Relaxed structures: Ca2CdAsSb

Films of Ca2CdAsSb with (100) faces were cut to different thicknesses. Each has the bulk's composition, and bare surfaces. Indices refer to the conventional cell of the ordered crystal (Cmc21). The in-plane lattice was held at the bulk's, and all atoms relaxed.

Ca2CdAsSb (Cmc21), relaxed in HSE06:
{"group": "Cmc2_1", "cell": {"a": 4.444, "b": 16.6, "c": 7.627}, "sites": [["As", "4a", 0, 0.1791, 0.2683], ["Ca", "4a", 0, 0.0382, 0.5021], ["Ca", "4a", 0, 0.2113, 0.8809], ["Cd", "4a", 0, 0.4022, 0.6727], ["Sb", "4a", 0, 0.4291, 0.2941]]}

The (100) surface of Ca2CdAsSb (Cmc21), 4.4 Å film, relaxed in HSE06:
20
Lattice="16.6007 0 0 0 7.6276 0 0 0 15.2049" pbc="T T F"
Cd 1.117 2.74 6.327
Cd 15.484 6.554 6.327
Ca 8.463 0.103 6.52
As 10.571 1.99 6.532
Ca 8.138 3.917 6.52
As 6.029 5.803 6.532
Sb 14.987 1.822 6.578
Sb 1.614 5.635 6.578
Ca 4.052 0.072 7.381
Ca 12.548 3.886 7.381
Ca 12.353 0.072 7.824
Ca 4.248 3.886 7.824
Sb 6.686 1.822 8.627
Sb 9.914 5.635 8.627
Ca 0.162 0.103 8.685
As 2.271 1.99 8.673
Ca 16.438 3.917 8.685
As 14.33 5.803 8.673
Cd 9.417 2.74 8.878
Cd 7.184 6.554 8.878

The (100) surface of Ca2CdAsSb (Cmc21), 4.4 Å film, relaxed in PBEsol:
20
Lattice="16.2942 0 0 0 7.4867 0 0 0 15.2049" pbc="T T F"
Cd 1.13 2.665 6.404
Cd 15.164 6.409 6.404
Ca 8.306 0.084 6.478
As 10.398 1.945 6.455
Ca 7.988 3.827 6.478
As 5.896 5.688 6.455
Sb 14.701 1.8 6.603
Sb 1.593 5.543 6.603
Ca 3.994 0.108 7.357
Ca 12.3 3.852 7.357
Ca 12.141 0.108 7.848
Ca 4.153 3.852 7.848
Sb 6.554 1.8 8.602
Sb 9.741 5.543 8.602
Ca 0.159 0.084 8.727
As 2.251 1.945 8.75
Ca 16.135 3.827 8.727
As 14.043 5.688 8.75
Cd 9.277 2.665 8.801
Cd 7.017 6.409 8.801

The (100) surface of Ca2CdAsSb (Cmc21), 4.4 Å film, relaxed in r2SCAN:
20
Lattice="16.5623 0 0 0 7.61 0 0 0 15.2049" pbc="T T F"
Cd 1.122 2.733 6.357
Cd 15.44 6.538 6.357
Ca 8.444 0.097 6.509
As 10.552 1.976 6.511
Ca 8.118 3.901 6.509
As 6.01 5.781 6.511
Sb 14.946 1.824 6.587
Sb 1.616 5.629 6.587
Ca 4.052 0.081 7.373
Ca 12.51 3.886 7.373
Ca 12.334 0.081 7.832
Ca 4.229 3.886 7.832
Sb 6.665 1.824 8.617
Sb 9.897 5.629 8.617
Ca 0.163 0.097 8.696
As 2.271 1.976 8.694
Ca 16.399 3.901 8.696
As 14.291 5.781 8.694
Cd 9.403 2.733 8.848
Cd 7.159 6.538 8.848

The (100) surface of Ca2CdAsSb (Cmc21), 6.6 Å film, relaxed in HSE06:
30
Lattice="16.6007 0 0 0 7.6276 0 0 0 17.4097" pbc="T T F"
As 10.54 1.877 6.178
As 6.06 5.691 6.178
Sb 15.101 1.903 6.332
Sb 1.5 5.717 6.332
Cd 1.17 2.93 6.545
Cd 15.431 6.744 6.545
Ca 8.015 3.623 6.61
Ca 8.586 7.436 6.61
Ca 4.346 0.241 6.754
Ca 12.254 4.055 6.754
Ca 0.707 0.156 8.705
Ca 12.923 0.821 8.705
Sb 6.785 1.527 8.705
As 2.82 1.961 8.705
Cd 9.927 2.195 8.705
Ca 15.894 3.97 8.705
Ca 3.677 4.635 8.705
Sb 9.816 5.341 8.705
As 13.781 5.775 8.705
Cd 6.674 6.009 8.705
Ca 4.346 0.241 10.656
Ca 12.254 4.055 10.656
Ca 8.015 3.623 10.8
Ca 8.586 7.436 10.8
Cd 1.17 2.93 10.865
Cd 15.431 6.744 10.865
Sb 15.101 1.903 11.078
Sb 1.5 5.717 11.078
As 10.54 1.877 11.232
As 6.06 5.691 11.232

The (100) surface of Ca2CdAsSb (Cmc21), 6.6 Å film, relaxed in PBEsol:
30
Lattice="16.2942 0 0 0 7.4867 0 0 0 17.4097" pbc="T T F"
As 10.385 1.822 6.206
As 5.909 5.565 6.206
Sb 14.808 1.881 6.355
Sb 1.486 5.624 6.355
Cd 1.183 2.853 6.56
Ca 7.876 3.551 6.615
Cd 15.111 6.597 6.56
Ca 8.418 7.294 6.615
Ca 4.208 0.238 6.753
Ca 12.087 3.981 6.753
Ca 0.619 0.182 8.705
Ca 12.626 0.814 8.705
Sb 6.646 1.508 8.705
As 2.766 1.927 8.705
Cd 9.726 2.173 8.705
Ca 15.675 3.925 8.705
Ca 3.668 4.557 8.705
Sb 9.648 5.252 8.705
As 13.528 5.67 8.705
Cd 6.568 5.916 8.705
Ca 4.208 0.238 10.656
Ca 12.087 3.981 10.656
Cd 1.183 2.853 10.85
Ca 7.876 3.551 10.795
Cd 15.111 6.597 10.85
Ca 8.418 7.294 10.795
Sb 14.808 1.881 11.055
Sb 1.486 5.624 11.055
As 10.385 1.822 11.204
As 5.909 5.565 11.204

The (100) surface of Ca2CdAsSb (Cmc21), 6.6 Å film, relaxed in r2SCAN:
30
Lattice="16.5623 0 0 0 7.61 0 0 0 17.4097" pbc="T T F"
As 10.53 1.864 6.195
As 6.032 5.669 6.195
Sb 15.06 1.906 6.348
Sb 1.502 5.711 6.348
Cd 1.172 2.925 6.553
Ca 7.999 3.616 6.622
Cd 15.391 6.73 6.553
Ca 8.563 7.421 6.622
Ca 4.302 0.231 6.744
Ca 12.261 4.036 6.744
Ca 0.667 0.177 8.705
Ca 12.847 0.795 8.705
Sb 6.762 1.532 8.705
As 2.802 1.947 8.705
Cd 9.909 2.21 8.705
Ca 15.895 3.982 8.705
Ca 3.715 4.6 8.705
Sb 9.801 5.337 8.705
As 13.76 5.752 8.705
Cd 6.654 6.015 8.705
Ca 4.302 0.231 10.666
Ca 12.261 4.036 10.666
Ca 7.999 3.616 10.788
Ca 8.563 7.421 10.788
Cd 1.172 2.925 10.856
Cd 15.391 6.73 10.856
Sb 15.06 1.906 11.062
Sb 1.502 5.711 11.062
As 10.53 1.864 11.215
As 6.032 5.669 11.215

The (100) surface of Ca2CdAsSb (Cmc21), 8.8 Å film, relaxed in HSE06:
40
Lattice="16.6007 0 0 0 7.6276 0 0 0 19.6146" pbc="T T F"
Sb 15.215 1.813 6.218
Sb 1.386 5.627 6.218
Ca 12.691 3.76 6.366
Ca 3.91 7.574 6.366
Cd 1.273 2.837 6.462
Cd 15.328 6.651 6.462
As 10.608 1.914 6.552
As 5.993 5.728 6.552
Ca 8.056 3.745 6.854
Ca 8.544 7.559 6.854
As 3.012 1.839 8.335
As 13.589 5.653 8.335
Ca 12.795 0.802 8.54
Ca 3.806 4.616 8.54
Ca 0.699 0.114 8.577
Ca 15.901 3.928 8.577
Sb 6.983 1.686 8.938
Sb 9.618 5.5 8.938
Cd 9.915 2.571 9.055
Cd 6.686 6.385 9.055
Cd 1.615 2.571 10.56
Cd 14.986 6.385 10.56
Sb 15.283 1.686 10.677
Sb 1.317 5.5 10.677
Ca 9 0.114 11.038
Ca 7.601 3.928 11.038
Ca 4.495 0.802 11.075
Ca 12.106 4.616 11.075
As 11.312 1.839 11.28
As 5.289 5.653 11.28
Ca 16.357 3.745 12.76
Ca 0.244 7.559 12.76
As 2.308 1.914 13.062
As 14.293 5.728 13.062
Cd 9.573 2.837 13.153
Ca 4.391 3.76 13.249
Cd 7.028 6.651 13.153
Ca 12.21 7.574 13.249
Sb 6.915 1.813 13.396
Sb 9.686 5.627 13.396

The (100) surface of Ca2CdAsSb (Cmc21), 8.8 Å film, relaxed in PBEsol:
40
Lattice="16.2942 0 0 0 7.4867 0 0 0 19.6146" pbc="T T F"
Sb 14.919 1.776 6.314
Sb 1.375 5.52 6.314
Ca 3.864 0.009 6.424
Ca 12.43 3.752 6.424
As 10.43 1.855 6.513
As 5.864 5.598 6.513
Cd 1.27 2.751 6.56
Cd 15.024 6.494 6.56
Ca 7.936 3.674 6.802
Ca 8.358 7.417 6.802
As 2.97 1.786 8.438
As 13.324 5.529 8.438
Ca 0.654 0.115 8.645
Ca 12.538 0.793 8.564
Ca 15.641 3.858 8.645
Ca 3.756 4.536 8.564
Sb 6.8 1.677 8.869
Sb 9.494 5.421 8.869
Cd 9.715 2.513 8.994
Cd 6.579 6.256 8.994
Cd 1.568 2.513 10.62
Cd 14.726 6.256 10.62
Sb 14.947 1.677 10.745
Sb 1.347 5.421 10.745
Ca 8.801 0.115 10.97
Ca 7.493 3.858 10.97
Ca 4.391 0.793 11.051
Ca 11.903 4.536 11.051
As 11.117 1.786 11.177
As 5.177 5.529 11.177
Ca 16.083 3.674 12.813
Ca 0.211 7.417 12.813
As 2.283 1.855 13.101
Cd 9.417 2.751 13.055
As 14.011 5.598 13.101
Cd 6.877 6.494 13.055
Ca 12.011 0.009 13.191
Ca 4.283 3.752 13.191
Sb 6.772 1.776 13.3
Sb 9.523 5.52 13.3

The (100) surface of Ca2CdAsSb (Cmc21), 8.8 Å film, relaxed in r2SCAN:
40
Lattice="16.5623 0 0 0 7.61 0 0 0 19.6146" pbc="T T F"
Sb 15.175 1.805 6.237
Sb 1.387 5.61 6.237
Ca 12.662 3.768 6.365
Ca 3.9 7.573 6.365
Cd 1.271 2.824 6.49
Cd 15.291 6.628 6.49
As 10.595 1.905 6.553
As 5.967 5.71 6.553
Ca 8.041 3.739 6.848
Ca 8.522 7.544 6.848
As 3.001 1.822 8.361
As 13.561 5.627 8.361
Ca 12.753 0.794 8.548
Ca 3.809 4.599 8.548
Ca 0.684 0.118 8.588
Ca 15.879 3.923 8.588
Sb 6.956 1.69 8.926
Sb 9.606 5.495 8.926
Cd 9.886 2.567 9.043
Cd 6.677 6.372 9.043
Cd 1.605 2.567 10.572
Cd 14.958 6.372 10.572
Sb 15.237 1.69 10.689
Sb 1.325 5.495 10.689
Ca 8.965 0.118 11.027
Ca 7.597 3.923 11.027
Ca 4.472 0.794 11.067
Ca 12.09 4.599 11.067
As 11.283 1.822 11.254
As 5.28 5.627 11.254
Ca 16.322 3.739 12.766
Ca 0.241 7.544 12.766
As 2.314 1.905 13.062
Cd 9.553 2.824 13.125
As 14.248 5.71 13.062
Cd 7.01 6.628 13.125
Ca 4.381 3.768 13.25
Ca 12.181 7.573 13.25
Sb 6.894 1.805 13.377
Sb 9.669 5.61 13.377
